Relaxed point defects in NbV2O6 (P1)

Each is one defect in a periodic cell, named by the atoms that it adds and removes. Nearby atoms may have rearranged, and its site needn't be the most stable one. Unless it was free, the lattice is the bulk crystal's, which may come from another functional.

One Nb vacancy (Nb9O60V20, net moment 1 μB), relaxed in r2SCAN+U:
89
Lattice="-2.9377 -9.7538 -0.0001 8.5974 2.0306 5.7013 5.7678 1.2844 17.0697" pbc="T T T"
O -1.047 -6.161 1.453
O 0.465 -1.423 1.551
V -0.937 -7.956 2.03
V 0.521 -3.013 1.996
O 0.642 -4.927 3.101
O 2.101 -0.086 3.055
V 2.335 -5.236 3.22
V 3.821 -0.352 3.244
O 2.478 -6.984 3.94
O 3.901 -2.147 3.902
O 2.627 -4.295 4.876
O 4.119 0.586 4.903
Nb 1.952 -7.722 5.723
Nb 3.401 -2.867 5.698
O 0.276 -6.915 6.031
O 1.703 -2.084 6.005
O 5.46 -2.068 6.004
O 3.879 -6.864 6.082
O 3.871 -4.176 7.157
O 5.286 0.787 7.229
V 4.008 -6.102 7.547
O 3.585 -1.637 7.602
O 7.295 -1.596 7.645
O 2.099 -6.403 7.73
O 5.938 -6.29 7.844
V 5.419 -1.037 7.841
O 4.126 -7.725 8.71
V 3.492 -3.264 8.847
O 5.553 -2.934 8.791
V 2.042 -8.049 8.929
V 7.239 -3.214 8.915
V 8.762 1.661 8.914
O 3.629 -5.005 9.571
O 7.426 -4.982 9.576
O 5.114 -0.096 9.576
O 8.783 -0.11 9.583
O 3.76 -2.219 10.484
O 2.399 -7.14 10.597
O 6.105 -7.143 10.563
O 7.504 -2.237 10.568
Nb 3.138 -5.642 11.346
Nb 6.871 -5.683 11.376
Nb 4.56 -0.858 11.384
Nb 8.254 -0.797 11.397
O 5.187 -4.889 11.661
O 6.575 0.002 11.72
O 5.058 -2.068 12.776
O 3.581 -6.892 12.881
O 7.273 -6.936 12.881
O 8.639 -2.04 12.909
O 3.291 -4.41 13.28
O 7.005 -4.417 13.326
V 5.132 -3.827 13.438
O 8.44 0.467 13.351
V 8.839 -3.846 13.543
O 4.747 0.466 13.516
V 10.319 0.984 13.514
V 6.581 1.061 13.513
O 5.243 -5.698 14.477
O 8.954 -5.725 14.54
O 10.411 -0.923 14.458
V 3.23 -6.034 14.65
V 6.926 -6.008 14.577
V 8.322 -1.1 14.607
O 6.627 -0.803 14.606
V 4.626 -1.009 14.846
O 3.339 -7.6 15.164
O 4.777 -2.833 15.226
O 10.057 1.962 15.23
O 8.475 -2.897 15.292
O 8.717 -0.147 16.197
O 7.221 -5.019 16.268
Nb 9.501 1.265 17.037
Nb 4.309 -3.555 17.056
Nb 8.029 -3.611 17.085
O 5.119 -7.437 17.354
O 6.295 -2.789 17.404
O 10.022 -2.849 17.371
O 11.493 2.029 17.451
O 8.441 -4.885 18.586
O 9.829 0.021 18.573
O 8.155 -2.345 19.001
V 8.541 -6.687 19.243
V 10.019 -1.801 19.186
O 6.662 -7.072 19.288
O 11.518 1.15 20.095
O 10.125 -3.641 20.176
O 12.131 -2.952 21.855
O 13.144 1.607 22.023

One V vacancy (Nb10O60V19, net moment 1 μB), relaxed in r2SCAN+U:
89
Lattice="-2.9377 -9.7538 -0.0001 8.5974 2.0306 5.7013 5.7678 1.2844 17.0697" pbc="T T T"
Nb -2.905 -9.713 0.021
O 0.434 -1.207 1.521
O -1.063 -6.023 1.555
V 0.556 -3.033 2.146
O 0.662 -4.96 3.117
V 2.347 -5.239 3.22
V 3.76 -0.323 3.232
O 2.118 -0.176 3.222
O 2.527 -7.045 3.877
O 3.942 -2.145 3.928
O 2.647 -4.289 4.893
O 4.138 0.641 4.883
Nb 1.981 -7.71 5.718
Nb 3.422 -2.837 5.688
Nb 7.137 -2.804 5.738
O 0.301 -6.909 6.039
O 3.98 -6.884 6.045
O 1.738 -2.047 6.015
O 5.451 -2.017 6.032
O 3.88 -4.126 7.202
O 5.327 0.807 7.212
O 2.175 -6.39 7.694
O 5.733 -6.323 7.728
O 3.6 -1.59 7.653
O 7.319 -1.529 7.66
V 4.059 -5.912 7.841
V 5.456 -1.024 7.849
O 4.087 -7.751 8.827
V 7.248 -3.327 8.846
O 5.573 -2.883 8.801
V 2.083 -8.032 8.92
V 3.539 -3.182 8.888
V 8.759 1.763 8.919
O 3.701 -4.988 9.56
O 5.105 -0.06 9.591
O 8.815 -0.022 9.592
O 7.261 -4.749 9.767
O 7.555 -2.154 10.452
O 2.377 -7.075 10.587
O 6.082 -7.04 10.592
O 3.829 -2.206 10.552
Nb 3.148 -5.646 11.405
Nb 4.583 -0.777 11.393
Nb 8.29 -0.775 11.365
Nb 6.839 -5.647 11.48
O 6.602 0.009 11.722
O 5.145 -4.857 11.757
O 3.568 -6.882 12.903
O 7.286 -6.928 12.935
O 5.013 -2.007 12.901
O 8.69 -2.047 12.866
O 3.305 -4.361 13.374
O 7.02 -4.396 13.366
O 8.476 0.49 13.354
O 4.717 0.565 13.378
V 8.88 -3.845 13.531
V 10.332 1.002 13.543
V 6.598 1.054 13.521
V 5.152 -3.823 13.555
O 5.267 -5.701 14.533
O 8.986 -5.697 14.516
O 10.445 -0.907 14.482
O 6.706 -0.801 14.499
V 3.231 -5.957 14.621
V 6.954 -6.007 14.638
V 4.703 -1.086 14.617
V 8.396 -1.115 14.585
O 3.338 -7.741 15.275
O 4.845 -2.858 15.29
O 8.516 -2.893 15.286
O 9.995 1.965 15.295
O 8.767 -0.237 16.248
O 7.272 -5.037 16.289
Nb 8.033 -3.593 17.091
Nb 9.423 1.245 17.092
O 4.841 -7.79 17.35
O 6.357 -2.789 17.403
O 10.064 -2.814 17.407
O 11.513 2.059 17.414
O 8.475 -4.9 18.596
O 9.867 0.023 18.617
O 8.191 -2.361 19.048
O 6.842 -7.196 19.093
V 8.48 -6.697 19.217
V 10.037 -1.787 19.232
O 10.137 -3.66 20.208
O 11.62 1.205 20.218
O 12.139 -2.957 21.975
O 13.624 1.924 21.973
